Relaxed structures: In0.5Ga0.5As0.9375Sb0.0625/Al0.1875Ga0.8125As0.5625Sb0.4375 on InP(001)

Each layer is strained to the substrate's lattice, and an alloy is one quasirandom cell.

A superlattice of the two layers (Al4As36Ga30In14Sb12), relaxed in r2SCAN:
96
Lattice="8.3226 0 0 0 8.3226 0 0 0 35.2027" pbc="T T T"
In 0.032 0.054 0.727
In 8.317 4.122 0.746
Ga 4.17 4.175 0.788
In 4.136 8.303 0.825
As 2.174 4.241 2.237
As 6.148 4.154 2.206
As 6.274 0.013 2.296
As 2.053 8.234 2.387
In 2.102 2.121 3.793
In 6.213 2.113 3.816
Ga 2.101 6.192 3.761
In 6.227 6.214 3.799
As 0.116 6.131 5.211
As 0.003 2.185 5.338
As 4.048 6.239 5.282
As 4.15 2.074 5.391
Ga 0.039 4.198 6.715
Ga 4.124 4.173 6.673
In 0.037 8.281 6.727
Ga 4.115 8.302 6.687
As 6.218 4.244 7.993
As 2.106 4.151 8.103
As 6.109 8.231 8.099
As 2.208 0.016 8.211
Ga 2.201 6.21 9.47
Ga 6.1 6.198 9.456
Ga 2.128 2.119 9.552
In 6.208 2.113 9.553
Sb 8.312 6.249 10.83
As 0.119 2.079 10.951
As 4.148 6.132 10.954
As 4.051 2.189 11.069
Ga 4.107 4.195 12.488
In 4.126 8.287 12.469
In 0.056 0.041 12.568
In 0.059 4.125 12.552
As 6.128 4.154 13.874
As 6.223 0.015 14.006
As 2.2 4.264 14.067
As 2.121 8.214 14.148
In 6.196 2.133 15.502
In 6.213 6.197 15.488
In 2.124 2.095 15.555
Ga 2.12 6.222 15.582
As 8.299 2.107 17.045
As 0.067 6.209 16.969
As 4.184 2.092 17.135
As 4.106 6.229 17.06
Al 8.24 8.304 18.303
Ga 0.008 4.176 18.395
Ga 4.235 8.318 18.421
Ga 4.157 4.165 18.454
Sb 2.049 0.007 19.843
As 2.061 4.145 19.789
As 6.264 4.172 19.767
As 6.277 8.316 19.801
Ga 6.255 6.216 21.148
Ga 6.315 2.116 21.178
Ga 2.073 6.112 21.226
Ga 1.997 2.201 21.283
Sb 4.178 2.133 22.731
As 8.296 2.161 22.673
Sb 4.181 6.18 22.737
Sb 8.306 6.196 22.746
Al 0.002 0.15 24.062
Ga 4.158 8.318 24.2
Ga 8.304 4.057 24.271
Ga 4.178 4.154 24.388
Sb 2.041 0.033 25.7
Sb 6.279 0.029 25.693
As 2.045 4.121 25.703
As 6.279 4.121 25.701
Ga 1.966 6.141 27.117
Ga 6.353 6.126 27.095
Al 2.075 2.185 27.228
Ga 6.247 2.186 27.193
As 4.181 2.146 28.555
As 8.304 2.124 28.567
Sb 4.177 6.2 28.558
As 8.303 6.193 28.576
Al 8.229 0.009 29.869
Ga 4.261 0.123 29.937
Ga 8.311 4.148 29.989
Ga 4.171 4.059 30.081
Sb 2.078 0.033 31.367
As 6.262 0.048 31.364
As 2.052 4.11 31.378
As 6.27 4.12 31.397
Ga 2.111 6.131 32.75
Ga 6.223 6.242 32.674
Ga 6.327 2.089 32.84
Ga 1.978 2.173 32.888
Sb 8.309 6.238 34.208
As 8.313 2.099 34.3
Sb 4.186 6.16 34.306
Sb 4.153 2.159 34.352
